Relaxed structures from a DFT study of interstitial O in a stack of monoclinic HfO2(001) between TiN(111) electrodes

They can include metastable forms and reference structures, such as a clean host or a free molecule. Learned potentials proposed many of the starting structures, and made any amorphous part.

A periodic cell (Hf72N60O145Ti80, net moment 0.8 μB), relaxed in r2SCAN:
357
Lattice="15.3412 0 0 0 10.3626 0 -0.6477 1.15 25.4566" pbc="T T T"
Ti 10.963 2.788 0.027
Ti 14.054 2.817 0.014
Ti 0.13 5.362 0.043
Ti 6.38 5.367 0.009
Ti 12.521 5.412 0.013
Ti 4.813 7.957 0.005
Ti 9.362 0.087 0.127
Ti 0.238 0.217 0.083
Ti 6.422 0.156 0.084
Ti 1.711 2.703 0.098
Ti 4.836 2.705 0.051
Ti 7.921 2.763 0.1
Ti 9.398 5.304 0.121
Ti 1.689 7.913 0.076
Ti 7.871 7.937 0.077
N 1.81 0.991 1.133
N 4.817 1.001 1.144
N 10.99 1.018 1.143
N 14.037 1.048 1.136
N 3.293 3.592 1.129
N 6.362 3.624 1.134
N 12.504 3.659 1.138
N 1.761 6.161 1.08
N 4.811 6.185 1.114
N 10.956 6.223 1.146
N 0.204 8.8 1.14
N 3.276 8.766 1.138
N 12.496 8.832 1.128
N 7.903 1.029 1.229
N 0.215 3.608 1.15
N 9.442 3.592 1.216
N 7.9 6.199 1.178
N 14.015 6.244 1.169
N 9.444 8.75 1.187
N 6.368 8.765 1.17
Ti 3.292 1.839 2.326
Ti 12.525 1.883 2.315
Ti 1.774 4.483 2.312
Ti 4.817 4.456 2.29
Ti 3.294 7.023 2.29
Ti 0.197 7.063 2.344
Ti 12.506 7.067 2.321
Ti 4.826 9.637 2.328
Ti 1.777 9.65 2.329
Ti 10.989 9.672 2.344
Ti 14.024 9.662 2.314
Ti 0.238 1.873 2.378
Ti 6.383 1.888 2.374
Ti 9.418 1.895 2.383
Ti 7.876 4.482 2.367
Ti 10.988 4.487 2.363
Ti 14.022 4.468 2.36
Ti 6.372 7.038 2.357
Ti 9.438 7.079 2.356
Ti 7.902 9.641 2.391
N 12.502 0.173 3.574
N 1.762 2.727 3.591
N 4.823 2.735 3.576
N 7.903 2.753 3.62
N 10.981 2.757 3.601
N 14.031 2.753 3.578
N 0.229 5.328 3.579
N 3.287 5.322 3.564
N 6.355 5.327 3.583
N 9.438 5.338 3.612
N 12.502 5.359 3.588
N 1.76 7.9 3.579
N 4.82 7.906 3.57
N 7.903 7.917 3.612
N 10.975 7.94 3.597
N 14.029 7.944 3.577
N 0.228 10.505 3.584
N 3.29 10.498 3.581
N 6.359 10.507 3.594
N 9.45 10.519 3.611
Ti 1.751 0.987 4.846
Ti 4.819 0.987 4.814
Ti 7.893 1.028 4.835
Ti 14.04 1.035 4.808
Ti 0.239 3.618 4.811
Ti 3.283 3.579 4.802
Ti 6.365 3.599 4.825
Ti 12.499 3.61 4.846
Ti 1.747 6.173 4.83
Ti 4.811 6.165 4.797
Ti 7.901 6.214 4.835
Ti 14.048 6.219 4.818
Ti 0.239 8.802 4.807
Ti 3.283 8.757 4.815
Ti 6.367 8.778 4.828
Ti 12.502 8.792 4.83
Ti 10.975 1.048 4.858
Ti 9.429 3.612 4.87
Ti 10.971 6.228 4.865
Ti 9.431 8.793 4.869
N 0.234 1.844 6.027
N 3.3 1.849 6.021
N 6.364 1.854 6.013
N 9.453 1.886 6.026
N 12.471 1.928 6.048
N 1.776 4.428 6.025
N 4.813 4.485 5.991
N 10.977 4.491 6.043
N 14.053 4.47 6.01
N 0.234 7.026 6.023
N 3.3 7.029 6.017
N 6.359 7.033 6.008
N 9.455 7.069 6.028
N 12.473 7.112 6.048
N 1.777 9.607 6.029
N 14.052 9.649 6.007
N 4.81 9.663 5.992
N 10.979 9.673 6.039
N 7.881 4.461 6.051
N 7.881 9.638 6.053
Ti 1.756 2.701 7.143
Ti 14.057 2.708 7.105
Ti 4.868 2.768 7.06
Ti 6.367 5.291 7.126
Ti 9.42 5.371 7.133
Ti 12.588 5.367 7.082
Ti 1.754 7.877 7.14
Ti 4.87 7.946 7.062
Ti 14.058 7.887 7.102
Ti 6.364 10.466 7.122
Ti 12.589 10.547 7.081
Ti 9.421 10.552 7.128
Ti 7.896 2.69 7.198
Ti 0.233 5.243 7.161
Ti 3.32 5.296 7.167
Ti 7.896 7.862 7.196
Ti 0.229 10.427 7.16
Ti 3.319 10.475 7.171
Ti 10.976 2.836 7.267
Ti 10.978 8.017 7.266
O 13.919 1.049 8.448
O 3.327 3.426 8.383
O 13.923 6.237 8.448
O 3.327 8.606 8.381
O 7.904 0.882 8.548
O 6.237 3.529 8.462
O 6.241 8.711 8.461
O 0.412 3.541 8.553
O 7.897 6.069 8.551
O 0.411 8.721 8.552
O 11.192 2.877 9.279
O 11.192 8.059 9.277
Hf 4.237 1.771 9.634
Hf 4.235 6.951 9.635
Hf 9.518 1.867 9.681
Hf 9.519 7.048 9.682
Hf 2.165 4.52 9.806
Hf 2.165 9.702 9.805
Hf 15.006 2.061 9.856
Hf 7.284 4.509 9.932
Hf 12.242 4.466 9.875
Hf 15.007 7.244 9.859
Hf 12.243 9.649 9.874
Hf 7.284 9.689 9.933
O 5.601 0.491 10.316
O 5.601 5.675 10.318
O 10.666 5.573 10.428
O 10.661 10.748 10.422
O 0.574 5.581 10.46
O 0.572 10.76 10.458
O 13.782 3.399 10.834
O 13.781 8.581 10.835
O 8.74 3.333 10.938
O 8.739 8.514 10.94
O 3.549 3.317 10.969
O 3.548 8.498 10.969
O 3.164 0.716 11.18
O 8.296 0.76 11.236
O 13.503 0.824 11.202
O 3.165 5.896 11.183
O 8.298 5.941 11.24
O 13.506 6.006 11.206
O 0.997 3.204 11.391
O 0.996 8.385 11.393
O 6.311 3.542 11.592
O 6.312 8.723 11.595
O 11.467 3.625 11.822
O 11.466 8.803 11.823
Hf 4.737 4.78 12.128
Hf 14.931 4.776 12.133
Hf 4.734 9.961 12.127
Hf 14.927 9.957 12.132
Hf 9.853 4.805 12.217
Hf 9.852 9.986 12.215
Hf 2.44 2.21 12.539
Hf 2.439 7.39 12.541
Hf 7.577 2.232 12.566
Hf 12.689 2.224 12.552
Hf 7.577 7.414 12.569
Hf 12.688 7.404 12.556
O 5.972 0.999 12.945
O 5.976 6.177 12.95
O 0.896 0.895 12.996
O 11.07 1.048 12.973
O 0.899 6.074 13.002
O 11.077 6.219 12.987
O 4.037 3.314 13.518
O 14.276 3.275 13.494
O 4.037 8.495 13.52
O 14.276 8.457 13.499
O 9.149 3.307 13.564
O 9.15 8.488 13.569
O 13.834 0.631 13.813
O 3.596 0.677 13.777
O 8.706 0.674 13.827
O 13.838 5.815 13.819
O 3.599 5.86 13.783
O 8.711 5.857 13.835
O 1.624 3.035 14.273
O 6.761 3.01 14.344
O 1.624 8.214 14.276
O 6.762 8.189 14.348
O 11.944 2.929 14.444
O 11.945 8.105 14.444
Hf 0.027 1.747 14.76
Hf 5.146 1.773 14.759
Hf 10.275 1.772 14.8
Hf 0.029 6.931 14.767
Hf 5.147 6.955 14.763
Hf 10.275 6.956 14.808
Hf 2.913 4.375 15.169
Hf 8.038 4.37 15.204
Hf 13.157 4.355 15.208
Hf 13.159 9.53 15.208
Hf 2.914 9.557 15.17
Hf 8.038 9.552 15.207
O 11.508 5.539 15.591
O 1.302 5.588 15.585
O 6.403 5.577 15.579
O 6.399 10.75 15.571
O 11.494 10.688 15.558
O 1.295 10.757 15.577
O 4.479 3.265 16.133
O 14.728 3.256 16.143
O 4.48 8.444 16.135
O 9.607 3.267 16.173
O 9.608 8.445 16.186
O 14.731 8.435 16.157
O 4.035 5.905 16.419
O 9.153 5.909 16.446
O 14.271 5.911 16.45
O 4.03 11.085 16.401
O 9.149 11.089 16.424
O 14.268 11.09 16.433
O 2.126 3.62 16.981
O 7.225 3.595 16.994
O 2.132 8.8 16.995
O 7.235 8.778 17.011
O 12.384 3.644 17.051
O 12.381 8.807 17.059
Hf 0.496 4.82 17.412
Hf 5.599 4.802 17.394
Hf 10.725 4.806 17.42
Hf 0.49 9.998 17.408
Hf 5.59 9.976 17.388
Hf 10.719 9.98 17.405
Hf 3.358 2.213 17.798
Hf 8.483 2.213 17.815
Hf 13.626 2.237 17.828
Hf 3.362 7.393 17.812
Hf 8.494 7.397 17.841
Hf 13.627 7.409 17.857
O 6.865 0.977 18.223
O 1.708 1.053 18.166
O 11.95 1.058 18.167
O 1.723 6.217 18.195
O 6.875 6.161 18.24
O 12.001 6.171 18.275
O -0.165 3.346 18.776
O 4.929 3.318 18.757
O 10.037 3.315 18.774
O -0.164 8.521 18.802
O 4.926 8.498 18.761
O 10.053 8.501 18.806
O 4.481 11.043 19.019
O 9.581 11.025 19.015
O 4.5 5.865 19.054
O 9.615 5.864 19.051
O 14.72 5.884 19.097
O 14.709 11.054 19.069
O 2.577 2.952 19.623
O 7.666 2.985 19.608
O 12.821 3.002 19.65
O 2.571 8.126 19.644
O 7.673 8.161 19.646
O 12.802 8.189 19.665
Hf 6.057 1.753 20.015
Hf 11.195 1.757 19.998
Hf 6.08 6.928 20.043
Hf 11.188 6.968 20.044
Hf 0.925 1.789 20.052
Hf 0.944 6.948 20.079
Hf 3.792 4.37 20.41
Hf 8.955 4.354 20.44
Hf 3.767 9.566 20.405
Hf 8.907 9.599 20.449
Hf 14.054 4.399 20.494
Hf 14.053 9.574 20.472
O 2.189 5.558 20.799
O 2.14 10.729 20.767
O 12.459 10.797 20.831
O 7.365 5.614 20.977
O 7.285 10.77 20.972
O 12.604 5.878 21.093
O 10.617 3.352 21.326
O 0.211 3.23 21.402
O 5.358 3.215 21.37
O 5.344 8.41 21.362
O 10.459 8.472 21.409
O 0.19 8.371 21.477
O 10.087 5.911 21.631
O 4.905 11.044 21.632
O 9.998 11.084 21.553
O 4.973 5.821 21.708
O -0.227 11.022 21.725
O -0.134 5.82 21.757
O 8.178 3.483 22.165
O 2.993 3.629 22.2
O 13.172 3.704 22.24
O 8.013 8.7 22.285
O 3.017 8.864 22.251
O 13.192 8.912 22.368
Hf 6.492 4.573 22.612
Hf 1.367 4.714 22.726
Hf 6.349 9.839 22.653
Hf 11.46 9.903 22.726
Hf 1.356 9.951 22.744
Hf 11.588 4.87 22.774
Hf 14.002 1.992 22.854
Hf 4.072 2.121 22.945
Hf 14.16 7.229 22.863
Hf 4.138 7.311 22.915
Hf 9.796 2.312 22.971
Hf 9.396 7.426 22.965
O 12.046 1.479 23.188
O 2.273 1.268 23.313
O 2.512 6.269 23.298
O 5.668 3.119 24.07
O 13.216 5.678 24.087
O 5.716 8.301 24.086
O -0.208 3.084 24.18
O 7.339 5.621 24.17
O 10.278 5.756 24.23
O 4.5 10.792 24.242
O 7.23 10.784 24.24
O 10.084 10.923 24.246
O 8.731 2.984 24.523
Ti 2.651 1.196 25.348
Ti 11.904 1.308 25.273
Ti 2.6 6.398 25.306
Ti 10.325 9.116 25.423
Ti 13.374 9.147 25.438
